Relaxed surfaces of Hf2Al (I4/mcm)

Miller indices refer to the conventional cell with roughly a = 6.8 Å, c = 5.2 Å. A slab's termination, or an adsorbate's site, needn't be the most stable one. Unless it was free, the lattice is the bulk crystal's, which may come from another functional.

A (101) slab (7 Al and 14 Hf atoms), relaxed in r2SCAN:
21
Lattice="5.483 0 0 1.2481 5.3391 0 0 0 28.2691" pbc="T T F"
Hf 1.393 4.392 7.714
Al 1.822 1.45 7.765
Hf 4.548 2.251 8.435
Hf 4.597 4.968 9.6
Al 0.639 0.5 9.988
Hf 2.114 2.975 10.317
Hf 4.682 2.357 11.661
Al 6.146 4.815 12.074
Hf 2.168 0.354 12.448
Hf 2.139 2.975 13.719
Al 4.877 3.832 14.135
Hf 5.086 0.964 14.55
Hf 2.149 0.339 15.821
Al 3.63 2.819 16.195
Hf 0.874 3.686 16.608
Hf 5.091 0.988 17.952
Al 2.355 1.86 18.281
Hf 3.834 4.363 18.669
Hf 1.008 3.791 19.834
Al 1.161 0.925 20.504
Hf 3.876 2.013 20.555

A (101) slab with Al2 beyond the crystal's formula (8 Al and 12 Hf atoms), relaxed in r2SCAN:
20
Lattice="5.483 0 0 1.2481 5.3391 0 0 0 28.7055" pbc="T T F"
Al 1.841 2.839 8.131
Hf 4.57 2.422 8.885
Al 6.023 4.914 9.014
Hf 2.045 0.34 9.596
Hf 2.155 3.069 10.885
Al 4.882 3.9 11.233
Hf 5.085 1.022 11.58
Hf 2.136 0.391 12.898
Al 3.628 2.863 13.331
Hf 0.872 3.722 13.731
Hf 5.102 1.017 14.975
Al 2.346 1.876 15.374
Hf 3.838 4.347 15.808
Hf 0.888 3.717 17.126
Al 1.092 0.838 17.473
Hf 3.819 1.67 17.82
Hf 3.928 4.398 19.109
Al 6.682 5.164 19.692
Hf 1.404 2.316 19.821
Al 4.133 1.899 20.575

A (101) slab with Hf6 beyond the crystal's formula (10 Al and 26 Hf atoms), relaxed in r2SCAN:
36
Lattice="5.483 0 0 -2.4961 10.6782 0 0 0 26.1941" pbc="T T F"
Hf 0.361 3.729 7.596
Hf 3.103 4.816 7.691
Hf 2.247 10.435 7.689
Al -0.55 9.312 7.76
Hf 2.109 1.523 8.422
Hf 0.808 6.737 8.396
Hf 3.461 7.357 9.562
Hf 4.724 1.998 9.705
Al -0.647 4.857 9.963
Al -1.771 10.197 9.982
Hf 2.052 3.982 10.332
Hf 0.97 9.323 10.277
Hf 0.874 6.707 11.646
Hf 2.146 1.341 11.673
Al 3.609 5.827 12.044
Al 4.874 0.465 12.08
Hf -0.415 3.359 12.5
Hf -1.646 8.682 12.454
Hf 2.137 3.976 13.741
Hf 0.906 9.299 13.694
Al 3.596 1.514 14.114
Al 2.365 6.831 14.15
Hf 0.841 0.639 14.521
Hf -0.383 5.951 14.548
Hf -0.479 3.335 15.917
Hf -1.561 8.676 15.862
Al 2.262 2.461 16.213
Al 1.138 7.801 16.231
Hf 1.25 10.66 16.489
Hf 2.512 5.301 16.632
Hf 0.878 0.456 17.772
Hf -0.317 5.921 17.798
Al 1.041 3.346 18.434
Hf 3.727 2.223 18.505
Hf 2.871 7.842 18.504
Hf 0.13 8.929 18.599

A (101) slab with Al3 beyond the crystal's formula (12 Al and 18 Hf atoms), relaxed in r2SCAN:
30
Lattice="6.8148 0 0 0 8.5915 0 0 0 24.1191" pbc="T T F"
Hf 6.077 0.484 7.651
Al 3.365 1.978 7.753
Al 6.803 6.248 7.773
Al 2.422 4.631 7.958
Hf 5.735 3.57 8.435
Hf 2.3 7.879 8.437
Hf 1.042 1.869 9.613
Hf 4.462 6.157 9.625
Al 3.387 3.451 10.042
Al 6.807 7.779 9.99
Hf 4.445 0.779 10.224
Hf 0.984 5.12 10.4
Hf 2.353 7.774 11.611
Hf 5.737 3.49 11.656
Al 6.736 0.797 12.06
Al 3.349 5.092 12.06
Hf 2.353 2.411 12.509
Hf 5.737 6.695 12.463
Hf 0.984 5.065 13.719
Hf 4.445 0.814 13.895
Al 6.807 2.406 14.129
Al 3.387 6.733 14.078
Hf 4.462 4.028 14.494
Hf 1.042 8.316 14.506
Hf 2.3 2.306 15.683
Hf 5.735 6.614 15.684
Al 2.422 5.553 16.162
Al 6.803 3.936 16.346
Al 3.365 8.207 16.366
Hf 6.077 1.109 16.469

A (101) slab with Al beyond the crystal's formula (12 Al and 22 Hf atoms), relaxed in r2SCAN:
34
Lattice="6.8148 0 0 0 8.5915 0 0 0 26.6305" pbc="T T F"
Hf 2.394 8.015 7.872
Al 5.825 3.785 8.129
Hf 1.057 1.871 8.907
Hf 4.402 6.233 8.94
Al 3.363 3.542 8.997
Al 6.732 7.837 9.059
Hf 4.421 0.905 9.627
Hf 1.068 5.238 9.584
Hf 2.368 7.747 10.823
Hf 5.811 3.421 10.863
Al 6.81 0.762 11.254
Al 3.412 5.049 11.256
Hf 2.38 2.404 11.601
Hf 5.778 6.676 11.639
Hf 4.443 0.773 12.897
Hf 1.035 5.075 12.908
Al 0.037 2.39 13.315
Al 3.417 6.685 13.315
Hf 4.443 4.006 13.734
Hf 1.035 8.296 13.723
Hf 2.38 2.375 15.029
Hf 5.778 6.695 14.991
Al 6.81 4.017 15.377
Al 3.412 8.322 15.374
Hf 5.811 1.358 15.767
Hf 2.368 5.623 15.807
Hf 4.421 3.874 17.004
Hf 1.068 8.133 17.047
Al 3.363 1.237 17.633
Al 6.732 5.534 17.571
Hf 1.057 2.908 17.724
Hf 4.402 7.138 17.691
Al 5.825 0.994 18.501
Hf 2.394 5.356 18.759

A (101) slab with Hf2 beyond the crystal's formula (10 Al and 22 Hf atoms), relaxed in r2SCAN:
32
Lattice="6.8148 0 0 0 8.5915 0 0 0 26.6305" pbc="T T F"
Hf 4.413 1.323 7.967
Hf 5.913 3.649 8.9
Hf 2.515 7.932 8.942
Al 0.102 0.887 9.031
Al 3.37 5.086 8.987
Hf 5.683 6.881 9.603
Hf 2.371 2.499 9.769
Hf 0.962 5.089 10.824
Hf 4.454 0.746 10.879
Al 3.387 6.643 11.235
Al 6.802 2.369 11.265
Hf 4.437 3.98 11.591
Hf 1.035 8.258 11.561
Hf 5.749 6.665 12.873
Hf 2.347 2.383 12.969
Al 6.752 3.983 13.315
Al 3.341 8.278 13.315
Hf 2.347 5.582 13.662
Hf 5.749 1.3 13.757
Hf 4.437 3.985 15.04
Hf 1.035 8.298 15.07
Al 3.387 1.322 15.395
Al 6.802 5.596 15.366
Hf 0.962 2.876 15.807
Hf 4.454 7.219 15.752
Hf 2.371 5.466 16.862
Hf 5.683 1.084 17.028
Al 3.37 2.879 17.643
Al 0.102 7.078 17.6
Hf 2.515 0.033 17.688
Hf 5.913 4.316 17.731
Hf 4.413 6.642 18.664

A (101) slab with Hf2 beyond the crystal's formula (10 Al and 22 Hf atoms), relaxed in r2SCAN:
32
Lattice="5.483 0 0 -2.4961 10.6782 0 0 0 26.1941" pbc="T T F"
Al 0.618 3.83 7.808
Hf 3.395 4.793 7.776
Hf 0.769 6.649 8.487
Hf 2.149 1.557 8.555
Hf 3.433 7.221 9.633
Hf 4.806 2.066 9.734
Al -1.85 10.137 9.765
Al -0.565 4.813 10.083
Hf 2.171 3.97 10.383
Hf 0.9 9.347 10.401
Hf 2.16 1.284 11.571
Hf 0.884 6.7 11.658
Al 4.913 0.475 12.064
Al 3.604 5.789 12.109
Hf -1.678 8.665 12.339
Hf -0.386 3.349 12.577
Hf 0.877 9.309 13.617
Hf 2.169 3.993 13.855
Al 3.557 1.505 14.13
Al 2.37 6.869 14.085
Hf -0.393 5.958 14.536
Hf 0.827 0.696 14.623
Hf -0.41 3.311 15.793
Hf -1.68 8.688 15.811
Al 1.055 7.845 16.112
Al 2.341 2.522 16.429
Hf 1.168 10.592 16.46
Hf 2.541 5.437 16.561
Hf 0.838 0.423 17.639
Hf -0.278 6.009 17.707
Hf 2.579 7.866 18.418
Al -0.127 8.828 18.386

A (101) slab with Hf8 beyond the crystal's formula (10 Al and 28 Hf atoms), relaxed in r2SCAN:
38
Lattice="5.483 0 0 -2.4961 10.6782 0 0 0 28.7055" pbc="T T F"
Hf 2.997 1.008 8.297
Hf -0.155 5.217 8.802
Al -2.039 10.117 8.828
Hf 0.098 2.284 8.877
Hf 3.07 7.146 8.901
Hf 2.558 3.911 9.558
Hf 0.685 9.152 9.676
Al 4.694 0.51 11.014
Hf 1.964 1.274 10.981
Hf 0.999 6.673 11.022
Al 3.746 5.818 11.224
Hf -1.8 8.677 11.537
Hf -0.432 3.375 11.596
Hf 2.204 3.983 12.941
Hf 0.84 9.293 12.87
Al 3.625 1.48 13.303
Al 2.428 6.83 13.368
Hf 0.857 0.608 13.721
Hf -0.34 5.936 13.73
Hf -0.367 3.352 14.984
Hf -1.665 8.702 14.976
Al 1.05 7.808 15.338
Al 2.349 2.48 15.403
Hf 2.637 5.345 15.836
Hf 1.273 10.655 15.764
Hf 0.923 0.585 17.11
Hf -0.205 5.961 17.169
Al -0.268 8.82 17.481
Hf 4.01 2.686 17.724
Al 1.28 3.449 17.692
Hf 2.479 7.965 17.684
Hf 2.793 5.486 19.029
Hf 3.416 0.049 19.147
Hf 0.392 1.676 19.828
Hf 0.408 7.492 19.804
Al 0.034 4.521 19.878
Hf -1.851 9.421 19.904
Hf 2.977 2.952 20.409

A (101) slab with Al3 beyond the crystal's formula (9 Al and 12 Hf atoms), relaxed in r2SCAN:
21
Lattice="5.483 0 0 1.2481 5.3391 0 0 0 28.2691" pbc="T T F"
Al 1.854 1.408 7.79
Al 1.494 4.46 7.913
Hf 4.646 2.303 8.441
Hf 4.63 5.06 9.65
Al 0.664 0.544 10.049
Hf 2.12 2.98 10.333
Hf 4.665 2.366 11.629
Al 6.139 4.821 12.071
Hf 2.154 0.338 12.496
Hf 2.14 2.981 13.714
Al 4.892 3.813 14.135
Hf 5.08 0.964 14.555
Hf 2.168 0.349 15.773
Al 3.627 2.828 16.198
Hf 0.869 3.704 16.64
Hf 5.086 0.983 17.936
Al 2.306 1.846 18.22
Hf 3.737 4.352 18.619
Hf 0.935 3.708 19.828
Al 3.787 1.929 20.356
Al 1.194 0.884 20.479
